Relaxed structures from a DFT study of SOCl2 adsorbed on bare Mo(110)

They can include metastable forms and reference structures, such as a clean host or a free molecule. Learned potentials proposed many of the starting structures, and made any amorphous part.

A slab (Cl2Mo64OS), relaxed in r2SCAN+rVV10 with the first 32 atoms held:
68
Lattice="10.8912 0 0 -3.6304 10.2683 0 0 0 28" pbc="T T F"
Mo 0.908 1.284 5
Mo 3.63 1.284 5
Mo 6.353 1.284 5
Mo 9.076 1.284 5
Mo 0 3.851 5
Mo 2.723 3.851 5
Mo 5.446 3.851 5
Mo 8.168 3.851 5
Mo -0.908 6.418 5
Mo 1.815 6.418 5
Mo 4.538 6.418 5
Mo 7.261 6.418 5
Mo -1.815 8.985 5
Mo 0.908 8.985 5
Mo 3.63 8.985 5
Mo 6.353 8.985 5
Mo 0 0 7.223
Mo 2.723 0 7.223
Mo 5.446 0 7.223
Mo 8.168 0 7.223
Mo -0.908 2.567 7.223
Mo 1.815 2.567 7.223
Mo 4.538 2.567 7.223
Mo 7.261 2.567 7.223
Mo -1.815 5.134 7.223
Mo 0.908 5.134 7.223
Mo 3.63 5.134 7.223
Mo 6.353 5.134 7.223
Mo -2.723 7.701 7.223
Mo 0 7.701 7.223
Mo 2.723 7.701 7.223
Mo 5.446 7.701 7.223
Mo 3.619 1.309 9.446
Mo 9.064 1.261 9.441
Mo 2.726 3.882 9.425
Mo 5.439 3.85 9.448
Mo 1.839 6.422 9.422
Mo 4.542 6.409 9.438
Mo 7.237 6.411 9.424
Mo 0.928 1.3 9.462
Mo 6.352 1.282 9.453
Mo 0.009 3.852 9.459
Mo 8.167 3.851 9.454
Mo -0.913 6.416 9.47
Mo -1.822 8.994 9.502
Mo 0.908 8.996 9.451
Mo 3.64 8.98 9.466
Mo 6.353 8.986 9.468
Mo 8.118 0.037 11.626
Mo 4.521 2.56 11.559
Mo 7.238 2.568 11.58
Mo 9.906 2.611 11.58
Mo 0.932 5.07 11.611
Mo 3.598 5.12 11.579
Mo 6.342 5.159 11.571
Mo 8.992 5.183 11.623
Mo 0.109 7.642 11.6
Mo 2.714 7.694 11.565
Mo 5.509 7.702 11.621
Mo 1.808 10.258 11.579
Mo 10.816 0.119 11.67
Mo 1.851 2.514 11.664
Mo -2.692 7.65 11.653
Mo -0.87 10.221 11.717
O 1.394 1.001 12.846
S -1.231 8.457 13.389
Cl -0.564 4.25 13.525
Cl 5.704 9.358 13.579

A slab (Cl2Mo64OS), relaxed in r2SCAN+rVV10 with the first 32 atoms held:
68
Lattice="10.8912 0 0 -3.6304 10.2683 0 0 0 28" pbc="T T F"
Mo 0.908 1.284 5
Mo 3.63 1.284 5
Mo 6.353 1.284 5
Mo 9.076 1.284 5
Mo 0 3.851 5
Mo 2.723 3.851 5
Mo 5.446 3.851 5
Mo 8.168 3.851 5
Mo -0.908 6.418 5
Mo 1.815 6.418 5
Mo 4.538 6.418 5
Mo 7.261 6.418 5
Mo -1.815 8.985 5
Mo 0.908 8.985 5
Mo 3.63 8.985 5
Mo 6.353 8.985 5
Mo 0 0 7.223
Mo 2.723 0 7.223
Mo 5.446 0 7.223
Mo 8.168 0 7.223
Mo -0.908 2.567 7.223
Mo 1.815 2.567 7.223
Mo 4.538 2.567 7.223
Mo 7.261 2.567 7.223
Mo -1.815 5.134 7.223
Mo 0.908 5.134 7.223
Mo 3.63 5.134 7.223
Mo 6.353 5.134 7.223
Mo -2.723 7.701 7.223
Mo 0 7.701 7.223
Mo 2.723 7.701 7.223
Mo 5.446 7.701 7.223
Mo -0.024 3.832 9.431
Mo 8.163 3.841 9.449
Mo 4.54 6.423 9.444
Mo 3.662 9.023 9.402
Mo 6.362 8.989 9.437
Mo 0.911 1.277 9.456
Mo 3.631 1.278 9.451
Mo 6.345 1.293 9.461
Mo 9.076 1.291 9.457
Mo 2.72 3.858 9.467
Mo 5.431 3.865 9.463
Mo -0.909 6.412 9.485
Mo 1.804 6.416 9.459
Mo 7.266 6.412 9.467
Mo -1.791 8.964 9.481
Mo 0.926 8.98 9.459
Mo 2.809 7.771 11.529
Mo 5.423 0.021 11.588
Mo 8.189 0.013 11.555
Mo 1.809 2.513 11.568
Mo 4.515 2.557 11.591
Mo 7.25 2.568 11.579
Mo 9.971 2.587 11.582
Mo -1.764 5.099 11.634
Mo 0.911 5.064 11.598
Mo 6.293 5.138 11.569
Mo 5.482 7.698 11.589
Mo 8.073 7.75 11.614
Mo -0.885 10.243 11.591
Mo -3.63 10.266 11.586
Mo 3.606 5.098 11.693
Mo 0.009 7.643 11.809
O 2.118 5.3 13.319
S 1.699 6.963 13.368
Cl -1.698 6.769 13.561
Cl 1.578 7.054 15.617

A slab (Cl2Mo64OS), relaxed in rev-vdW-DF2 with the first 32 atoms held:
68
Lattice="10.9054 0 0 -3.6351 10.2817 0 0 0 28.0364" pbc="T T F"
Mo 0.909 1.286 5.007
Mo 3.635 1.286 5.007
Mo 6.361 1.286 5.007
Mo 9.088 1.286 5.007
Mo 0 3.856 5.007
Mo 2.727 3.856 5.007
Mo 5.453 3.856 5.007
Mo 8.179 3.856 5.007
Mo -0.909 6.426 5.007
Mo 1.817 6.426 5.007
Mo 4.544 6.426 5.007
Mo 7.27 6.426 5.007
Mo -1.817 8.997 5.007
Mo 0.909 8.997 5.007
Mo 3.635 8.997 5.007
Mo 6.361 8.997 5.007
Mo 0 0 7.232
Mo 2.727 0 7.232
Mo 5.453 0 7.232
Mo 8.179 0 7.232
Mo -0.909 2.57 7.232
Mo 1.817 2.57 7.232
Mo 4.544 2.57 7.232
Mo 7.27 2.57 7.232
Mo -1.817 5.141 7.232
Mo 0.909 5.141 7.232
Mo 3.635 5.141 7.232
Mo 6.361 5.141 7.232
Mo -2.727 7.711 7.232
Mo 0 7.711 7.232
Mo 2.727 7.711 7.232
Mo 5.453 7.711 7.232
Mo 3.637 1.296 9.434
Mo 6.344 1.254 9.424
Mo -0.889 6.47 9.433
Mo 0.892 1.3 9.492
Mo 9.065 1.291 9.461
Mo 2.718 3.849 9.463
Mo 5.456 3.843 9.48
Mo -0.011 3.865 9.493
Mo 8.178 3.851 9.468
Mo 1.823 6.43 9.463
Mo 4.551 6.416 9.486
Mo 7.248 6.427 9.453
Mo -1.818 9.008 9.47
Mo 0.898 9.003 9.472
Mo 3.646 8.973 9.476
Mo 6.376 9.003 9.454
Mo 2.689 0.008 11.632
Mo 5.471 0.005 11.573
Mo 8.17 0.016 11.592
Mo 10.808 0.059 11.58
Mo 1.881 2.518 11.619
Mo 7.229 2.494 11.619
Mo 4.526 2.574 11.599
Mo 3.698 5.111 11.607
Mo -1.851 5.259 11.559
Mo 0.078 7.653 11.632
Mo 2.641 7.745 11.642
Mo 5.515 7.691 11.64
Mo 8.137 7.768 11.637
Mo 0.848 5.127 11.664
Mo 6.409 5.096 11.675
Mo 9.97 2.598 11.759
O 0.588 3.471 12.841
S 8.129 3.927 13.333
Cl 3.986 6.817 13.529
Cl -1.246 8.574 13.543

A slab (Cl2Mo64OS), relaxed in vdW-DF2 with the first 32 atoms held:
68
Lattice="11.1831 0 0 -3.7277 10.5435 0 0 0 28.7504" pbc="T T F"
Mo 0.932 1.318 5.134
Mo 3.727 1.318 5.134
Mo 6.523 1.318 5.134
Mo 9.319 1.318 5.134
Mo 0 3.954 5.134
Mo 2.796 3.954 5.134
Mo 5.592 3.954 5.134
Mo 8.387 3.954 5.134
Mo -0.932 6.59 5.134
Mo 1.864 6.59 5.134
Mo 4.66 6.59 5.134
Mo 7.456 6.59 5.134
Mo -1.864 9.226 5.134
Mo 0.932 9.226 5.134
Mo 3.727 9.226 5.134
Mo 6.523 9.226 5.134
Mo 0 0 7.417
Mo 2.796 0 7.417
Mo 5.592 0 7.417
Mo 8.387 0 7.417
Mo -0.932 2.636 7.417
Mo 1.864 2.636 7.417
Mo 4.66 2.636 7.417
Mo 7.456 2.636 7.417
Mo -1.864 5.272 7.417
Mo 0.932 5.272 7.417
Mo 3.727 5.272 7.417
Mo 6.523 5.272 7.417
Mo -2.796 7.907 7.417
Mo 0 7.907 7.417
Mo 2.796 7.907 7.417
Mo 5.592 7.907 7.417
Mo 0.915 1.335 9.735
Mo 3.729 1.327 9.679
Mo 6.508 1.287 9.669
Mo 9.293 1.322 9.7
Mo 2.791 3.95 9.715
Mo 5.601 3.935 9.719
Mo -0.014 3.965 9.733
Mo 8.388 3.95 9.718
Mo -0.913 6.636 9.679
Mo 1.867 6.593 9.708
Mo 4.665 6.58 9.733
Mo 7.436 6.592 9.695
Mo -1.861 9.236 9.722
Mo 0.92 9.233 9.715
Mo 3.738 9.197 9.722
Mo 6.537 9.228 9.7
Mo 2.758 0.024 11.936
Mo 5.62 0.009 11.864
Mo 8.375 0.03 11.884
Mo 11.077 0.071 11.873
Mo 1.963 2.561 11.925
Mo 4.647 2.643 11.895
Mo 7.444 2.561 11.933
Mo 3.809 5.232 11.902
Mo -1.905 5.387 11.867
Mo 0.101 7.836 11.937
Mo 5.686 7.881 11.942
Mo 2.689 7.951 11.944
Mo 8.329 7.961 11.94
Mo 10.25 2.621 12.049
Mo 6.541 5.233 11.965
Mo 0.84 5.259 11.957
O 0.614 3.543 13.135
S 8.203 4.125 13.69
Cl 4.048 7.027 13.92
Cl -1.254 8.768 13.93
